Relaxed structures: Fm-3m ZrO2(111) on P63mc AlN(0001)A

3 cells of ZrO2(111) on 4 of AlN(0001)A, with [11-2] along [11-20]; the film is strained by −0.3% and −0.3% in the plane and +0.5% along its normal. The learned potential PET-MAD placed the film on the substrate, for up to three pairs of terminations. DFT then relaxed up to 6 Å on each side of the interface, with the rest of the substrate held and the rest of the film rigid, and the same atoms of each slab alone.

The strained slab of Fm-3m ZrO2(111) alone (42 O and 21 Zr atoms), relaxed in r2SCAN+rVV10:
63
Lattice="6.2031 0 0 -3.1016 5.3721 0 0 0 33.6" pbc="T T F"
O 2.806 0.502 7.209
O -0.295 2.293 7.209
O 2.806 4.084 7.209
Zr 4.873 0.502 8.002
Zr 1.772 2.292 8.002
Zr -1.33 4.083 8.002
O 0.738 0.502 8.742
O 3.84 2.293 8.742
O 0.739 4.084 8.742
O 4.874 0.503 10.152
O 1.773 2.293 10.152
O -1.329 4.084 10.152
Zr 0.738 0.503 10.898
Zr 3.84 2.293 10.898
Zr 0.738 4.084 10.898
O 2.806 0.503 11.636
O -0.295 2.293 11.636
O 2.806 4.084 11.636
O 0.739 0.503 13.111
O 3.841 2.294 13.111
O 0.739 4.085 13.111
Zr 2.807 0.503 13.851
Zr -0.294 2.294 13.851
Zr 2.807 4.085 13.851
O 4.875 0.503 14.59
O 1.773 2.294 14.59
O -1.329 4.084 14.59
O 2.807 0.503 16.058
O -0.295 2.294 16.058
O 2.807 4.085 16.058
Zr 4.875 0.503 16.799
Zr 1.773 2.294 16.799
Zr -1.328 4.085 16.799
O 0.739 0.503 17.538
O 3.841 2.294 17.538
O 0.739 4.084 17.538
O 4.874 0.503 19.006
O 1.773 2.294 19.006
O -1.329 4.085 19.006
Zr 0.74 0.503 19.746
Zr 3.841 2.294 19.746
Zr 0.74 4.085 19.746
O 2.807 0.503 20.486
O -0.295 2.294 20.486
O 2.807 4.084 20.486
O 0.74 0.502 21.953
O 3.842 2.293 21.953
O 0.74 4.083 21.953
Zr 2.805 0.502 22.688
Zr -0.297 2.292 22.688
Zr 2.805 4.083 22.688
O 4.876 0.501 23.438
O 1.775 2.292 23.438
O -1.327 4.083 23.438
O 2.81 0.502 24.847
O -0.292 2.293 24.847
O 2.81 4.084 24.847
Zr 4.875 0.497 25.592
Zr 1.773 2.288 25.592
Zr -1.329 4.079 25.592
O 0.743 0.504 26.393
O 3.844 2.295 26.393
O 0.743 4.085 26.393

The interface (36 Al, 36 N, 42 O and 21 Zr atoms), relaxed in r2SCAN+rVV10:
135
Lattice="6.2031 0 0 -3.1016 5.3721 0 0 0 56" pbc="T T F"
Al 4.652 2.683 6.692
N 4.652 1.018 7.533
N -0.111 3.517 7.536
N 3.21 3.516 7.536
N 1.548 0.893 7.778
Al 1.549 4.474 7.935
Al 0.085 1.739 8.294
Al 3.015 1.738 8.293
Al -1.552 4.575 8.293
N 1.549 4.475 9.951
N -0.009 1.795 10.157
N 3.11 1.794 10.157
N -1.552 4.465 10.157
Al 1.55 0.893 10.71
Al 4.651 0.88 10.693
Al 0.01 3.589 10.693
Al 3.088 3.586 10.691
N 1.551 0.895 12.587
N 4.652 0.895 12.587
N 0 3.581 12.587
N 3.102 3.581 12.587
Al 0 1.791 13.176
Al 3.102 1.791 13.176
Al -1.551 4.477 13.176
Al 1.551 4.477 13.176
N 0 1.791 15.073
N 3.102 1.791 15.073
N -1.551 4.477 15.073
N 1.551 4.477 15.073
Al 1.551 0.895 15.662
Al 4.652 0.895 15.662
Al 0 3.581 15.662
Al 3.102 3.581 15.662
N 1.551 0.895 17.559
N 4.652 0.895 17.559
N 0 3.581 17.559
N 3.102 3.581 17.559
Al 0 1.791 18.147
Al 3.102 1.791 18.147
Al -1.551 4.477 18.147
Al 1.551 4.477 18.147
N 0 1.791 20.045
N 3.102 1.791 20.045
N -1.551 4.477 20.045
N 1.551 4.477 20.045
Al 1.551 0.895 20.633
Al 4.652 0.895 20.633
Al 0 3.581 20.633
Al 3.102 3.581 20.633
N 1.551 0.895 22.531
N 4.652 0.895 22.531
N 0 3.581 22.531
N 3.102 3.581 22.531
Al -0.009 1.788 23.136
Al 3.104 1.799 23.136
Al -1.544 4.471 23.136
Al 1.551 4.477 23.132
N -0.03 1.761 25.026
N 3.091 1.831 25.026
N -1.51 4.465 25.026
N 1.551 4.476 25.013
Al 1.551 0.895 25.575
Al 4.599 0.874 25.644
Al 0.045 3.545 25.645
Al 3.11 3.637 25.645
N 1.551 0.894 27.43
N 4.495 0.876 27.538
N 0.095 3.452 27.539
N 3.165 3.726 27.54
Al -0.052 1.627 28.034
Al 2.988 1.915 28.035
Al -1.384 4.511 28.034
Zr 1.552 4.477 28.88
O -0.285 0.895 29.674
O 2.476 2.479 29.677
O -0.633 4.677 29.673
Zr 1.552 0.891 31.048
Zr 4.651 2.679 31.13
O 3.565 1.048 31.601
O 0.406 2.552 31.598
O -2.417 4.439 31.597
O 1.551 0.889 33.132
O 4.652 2.68 33.18
O 1.552 4.47 33.206
Zr 3.65 0.819 33.856
Zr 0.562 2.741 33.856
Zr 3.543 4.478 33.856
O -0.503 0.903 34.607
O 2.589 2.66 34.607
O -0.535 4.476 34.607
O 3.618 0.889 36.054
O 0.517 2.679 36.054
O 3.618 4.47 36.054
Zr 5.687 0.889 36.794
Zr 2.585 2.679 36.794
Zr -0.516 4.47 36.794
O 1.551 0.888 37.534
O 4.652 2.679 37.534
O 1.551 4.47 37.534
O 5.686 0.889 39.002
O 2.585 2.679 39.002
O -0.517 4.47 39.002
Zr 1.551 0.889 39.742
Zr 4.653 2.679 39.742
Zr 1.551 4.47 39.742
O 3.619 0.888 40.481
O 0.517 2.679 40.481
O 3.619 4.47 40.481
O 1.551 0.889 41.949
O 4.652 2.679 41.949
O 1.551 4.47 41.949
Zr 3.619 0.889 42.689
Zr 0.517 2.679 42.689
Zr 3.619 4.47 42.689
O 5.686 0.888 43.429
O 2.585 2.679 43.429
O -0.517 4.47 43.429
O 3.619 0.887 44.897
O 0.518 2.678 44.897
O 3.619 4.469 44.897
Zr 5.684 0.887 45.632
Zr 2.583 2.678 45.632
Zr -0.519 4.468 45.632
O 1.552 0.887 46.381
O 4.654 2.677 46.381
O 1.552 4.468 46.381
O 5.689 0.887 47.79
O 2.587 2.678 47.79
O -0.514 4.469 47.79
Zr 1.551 0.882 48.536
Zr 4.652 2.673 48.536
Zr 1.551 4.464 48.536
O 3.622 0.889 49.336
O 0.521 2.68 49.336
O -2.581 4.47 49.336
